Relaxed surfaces of KSTe2Cu4 (P4/mmm)

Miller indices refer to the conventional cell with roughly a = 3.9 Å, c = 10.7 Å. A slab's termination, or an adsorbate's site, needn't be the most stable one. Unless it was free, the lattice is the bulk crystal's, which may come from another functional.

A (102) slab (16 Cu, 4 K, 4 S and 8 Te atoms), relaxed in PBEsol with the first 16 atoms held:
32
Lattice="3.9535 0 0 0 13.0732 0 0 0 26.6348" pbc="T T F"
Cu 1.977 0.681 10.928
Cu 0 4.023 10.984
Te 1.977 11.234 11.496
S 0 1.754 11.743
K 0 8.291 11.743
Te 1.977 5.348 11.99
Cu 0 12.559 12.503
Cu 1.977 2.827 12.558
Cu 0 1.632 14.132
Cu 1.977 11.364 14.077
Te 1.977 8.843 14.644
K 0 5.9 14.892
S 0 12.436 14.892
Te 1.977 2.957 15.139
Cu 1.977 0.436 15.706
Cu 0 10.168 15.651
Te 1.977 0.745 8.153
Cu 0 6.559 8.449
Te 1.977 8.057 8.496
S 0 4.314 8.583
K 0 10.986 8.596
Cu 1.977 3.187 8.767
Cu 0 1.648 9.456
Cu 1.977 5.578 9.5
Cu 1.977 8.613 17.135
Cu 0 12.542 17.179
Cu 1.977 11.003 17.868
K 0 3.205 18.039
Te 1.977 6.133 18.138
S 0 9.876 18.052
Cu 0 7.632 18.186
Te 1.977 0.373 18.482

A (101) slab (24 Cu, 6 K, 6 S and 12 Te atoms), relaxed in PBEsol with the first 18 atoms held:
48
Lattice="7.907 0 0 0 11.1364 0 0 0 26.6479" pbc="T T F"
K 0 9.733 11.476
K 3.953 9.733 11.476
Cu 0 5.424 11.954
Cu 3.953 5.424 11.954
Te 1.977 6.98 12.545
Te 5.93 6.98 12.545
Cu 1.977 2.204 12.846
Cu 5.93 2.204 12.846
S 0 3.463 13.324
S 3.953 3.463 13.324
Cu 1.977 4.722 13.802
Cu 5.93 4.722 13.802
Te 1.977 11.082 14.103
Te 5.93 11.082 14.103
Cu 0 1.502 14.694
Cu 3.953 1.502 14.694
K 0 8.329 15.172
K 3.953 8.329 15.172
K 0 0.158 7.635
Te 1.969 8.561 8.461
Te 5.938 8.561 8.461
Cu 0 7.09 8.836
Cu 3.953 7.115 8.789
S 3.953 4.987 9.549
S 0 4.97 9.573
Cu 1.975 3.945 10.044
Cu 5.932 3.945 10.044
Cu 1.998 6.455 10.1
Cu 5.909 6.455 10.1
Te 1.993 1.416 10.224
Te 5.914 1.416 10.224
Cu 0 2.709 11.148
Cu 3.953 2.75 11.147
Cu 0 4.176 15.501
Cu 3.953 4.216 15.5
Te 1.961 5.51 16.424
Te 5.946 5.51 16.424
Cu 1.955 0.47 16.548
Cu 5.952 0.47 16.548
Cu 1.978 2.981 16.604
Cu 5.929 2.981 16.604
S 0 1.939 17.099
S 3.953 1.956 17.075
Cu 3.953 10.973 17.812
Cu 0 10.947 17.859
Te 1.984 9.501 18.187
Te 5.923 9.501 18.187
K 3.953 6.768 19.013

A (100) slab (12 Cu, 3 K, 3 S and 6 Te atoms), relaxed in PBEsol with the first 12 atoms held:
24
Lattice="3.9535 0 0 0 10.411 0 0 0 27.4205" pbc="T T F"
Te 1.977 2.194 11.733
Cu 0 3.858 11.733
Cu 0 6.553 11.733
Te 1.977 8.217 11.733
K 0 0 13.71
Cu 1.977 3.858 13.71
S 0 5.206 13.71
Cu 1.977 6.553 13.71
Te 1.977 2.194 15.687
Cu 0 3.858 15.687
Cu 0 6.553 15.687
Te 1.977 8.217 15.687
Te 1.977 8.044 7.243
Cu 0 6.847 8.146
K 0 10.094 9.393
Cu 1.977 6.904 9.611
S 0 5.21 9.684
Cu 1.977 4.397 10.353
Cu 1.977 6.014 17.068
S 0 5.201 17.736
Cu 1.977 3.507 17.809
K 0 0.317 18.028
Cu 0 3.564 19.274
Te 1.977 2.367 20.177
